Crystal record: Ta3Co2Ga3 (P-62m)

Ta3Co2Ga3 was modelled from Ti3Co2Ga3 (P-62m; itself a constructed crystal) by replacing Ti by Ta.

The geometry is from r2SCAN (VASP, 500 eV cutoff) under symmetry constraints. Values from PBEsol (VASP) and the machine-learned potential PET-OMat-S follow a separate relaxation.

Computing times, on virtual CPUs of a shared Intel Xeon server
Method | k-points | One run
r2SCAN (VASP) | 7×7×13 | not given
r2SCAN (GPAW) | 7×7×13 | 3 min on 8 CPUs
PBEsol (VASP) | 7×7×13 | not given
TPSS (VASP) | 7×7×13 | not given
PET-OMat-S | n/a | under 1 s on 1 CPU
PBEsol+DMFT (w2dynamics) | 14×8×8 | not given
One run is the wall time to compute the 8-atom cell from scratch, at fixed geometry with those k-points, plus any analysis of its bands, orbitals and charges, which differs between methods. DMFT's k-points and times are for primitive cells, which can have fewer atoms, and one run covers its bands and all the iterations of its loop.

A machine-learned potential finds that this structure, once disturbed, distorts and gains at least 42 meV per atom. The properties listed below are for a state with no moment on Co. The density of states is a broadened average over interpolated bands, and can be 20% or more from the value at the Fermi level itself.

Property | Method and value
Formation energy (eV/atom) | r2SCAN gives −0.185, PBEsol gives −0.254, PET-OMat-S gives −0.222
Volume per atom (Å³) | r2SCAN gives 14.89, PBEsol gives 14.69, PET-OMat-S gives 15.31
Bulk modulus (GPa) | PET-OMat-S gives 169
Density of states at E_F (states/eV per atom) | r2SCAN gives 0.82, PBEsol gives 0.87

It has no band gap in r2SCAN, and the states at the Fermi level are mainly Co d and Ta d. Dynamical mean-field theory (PBEsol+DMFT in w2dynamics; U = 7.3 eV and J = 0.88 eV on Co d) describes the paramagnet at 600 K. Such results depend on U and J. The paramagnet is a Fermi liquid. It has a mass enhancement of 1.3 and no large unscreened d moment.

At 0 K, PET-OMat-S finds it unstable, with imaginary vibration in a supercell of 16 atoms (down to 138i cm⁻¹).

The crystal is hexagonal (P-62m). Its primitive cell in POSCAR format:
Ta3Co2Ga3
1.0
6.7097 0 0
-3.3548 5.8107 0
0 0 3.0548
Ta Co Ga
3 2 3
Direct
0.4091 0 0
0.5909 0.5909 0
0 0.4091 0
0.3333 0.6667 0.5
0.6667 0.3333 0.5
0.7633 0 0.5
0.2367 0.2367 0.5
0 0.7633 0.5